Relaxed crystal structures

Tb3Ni13B2 (P6/mmm), relaxed in PBE:
{"group": "P6/mmm", "cell": {"a": 4.957, "c": 10.921}, "sites": [["Tb", "1a", 0, 0, 0], ["Tb", "2e", 0, 0, 0.3281], ["Ni", "3g", 0.5, 0, 0.5], ["Ni", "4h", "1/3", "2/3", 0.3192], ["Ni", "6i", 0.5, 0, 0.1331], ["B", "2c", "1/3", "2/3", 0]]}

TbPt2B (P6222), relaxed in PBE:
{"group": "P6_222", "cell": {"a": 5.361, "c": 7.995}, "sites": [["Tb", "3c", 0.5, 0, 0], ["Pt", "6i", 0.1529, 0.3058, 0], ["B", "3d", 0.5, 0, 0.5]]}

TbRh3B2 (P6/mmm), relaxed in PBE:
{"group": "P6/mmm", "cell": {"a": 5.413, "c": 3.144}, "sites": [["Tb", "1a", 0, 0, 0], ["Rh", "3g", 0.5, 0, 0.5], ["B", "2c", "1/3", "2/3", 0]]}

SmPt2B (P6222), relaxed in PBE:
{"group": "P6_222", "cell": {"a": 5.42, "c": 8.025}, "sites": [["Sm", "3c", 0.5, 0, 0], ["Pt", "6i", 0.1535, 0.307, 0], ["B", "3d", 0.5, 0, 0.5]]}

Tb2Mo4Al3B6 (R-3m), relaxed in PBE:
{"group": "R-3m", "cell": {"a": 5.464, "c": 22.795}, "sites": [["Tb", "6c", 0, 0, 0.0798], ["Mo", "6c", 0, 0, 0.2276], ["Mo", "6c", 0, 0, 0.4368], ["Al", "9e", 0.5, 0, 0], ["B", "18g", 0.334, 0, 0.5]]}

Sc2Mo4Al3B6 (R-3m), relaxed in PBE:
{"group": "R-3m", "cell": {"a": 5.375, "c": 22.377}, "sites": [["Sc", "6c", 0, 0, 0.0835], ["Mo", "6c", 0, 0, 0.2294], ["Mo", "6c", 0, 0, 0.4357], ["Al", "9e", 0.5, 0, 0], ["B", "18g", 0.3351, 0, 0.5]]}

ScTa2B6 (R-3m), relaxed in PBE:
{"group": "R-3m", "cell": {"a": 5.363, "c": 10.094}, "sites": [["Sc", "3a", 0, 0, 0], ["Ta", "6c", 0, 0, 0.3325], ["B", "18g", 0.3332, 0, 0.5]]}

Sc2WB6 (R-3m), relaxed in PBE:
{"group": "R-3m", "cell": {"a": 5.35, "c": 10.12}, "sites": [["W", "3a", 0, 0, 0], ["Sc", "6c", 0, 0, 0.333], ["B", "18g", 0.334, 0, 0.5]]}

Hf2WB6 (R-3m), relaxed in PBE:
{"group": "R-3m", "cell": {"a": 5.382, "c": 10.244}, "sites": [["W", "3a", 0, 0, 0], ["Hf", "6c", 0, 0, 0.3358], ["B", "18g", 0.3343, 0, 0.5]]}

Sc2MoB6 (R-3m), relaxed in PBE:
{"group": "R-3m", "cell": {"a": 5.353, "c": 10.15}, "sites": [["Mo", "3a", 0, 0, 0], ["Sc", "6c", 0, 0, 0.3328], ["B", "18g", 0.3341, 0, 0.5]]}

Sc2WB6 (P6/mmm), relaxed in PBE:
{"group": "P6/mmm", "cell": {"a": 5.351, "c": 3.38}, "sites": [["W", "1a", 0, 0, 0], ["Sc", "2c", "1/3", "2/3", 0], ["B", "6k", 0.3297, 0, 0.5]]}

Sc2WB6 (P63/mmc), relaxed in PBE:
{"group": "P6_3/mmc", "cell": {"a": 5.346, "c": 6.76}, "sites": [["W", "2c", "1/3", "2/3", 0.25], ["Sc", "2d", "1/3", "2/3", 0.75], ["Sc", "2b", 0, 0, 0.25], ["B", "12i", 0.3337, 0, 0]]}

ScWB4 (Immm), relaxed in PBE:
{"group": "Immm", "cell": {"a": 3.089, "b": 5.316, "c": 6.655}, "sites": [["W", "2a", 0, 0, 0], ["Sc", "2c", 0.5, 0.5, 0], ["B", "8l", 0, 0.3353, 0.2484]]}
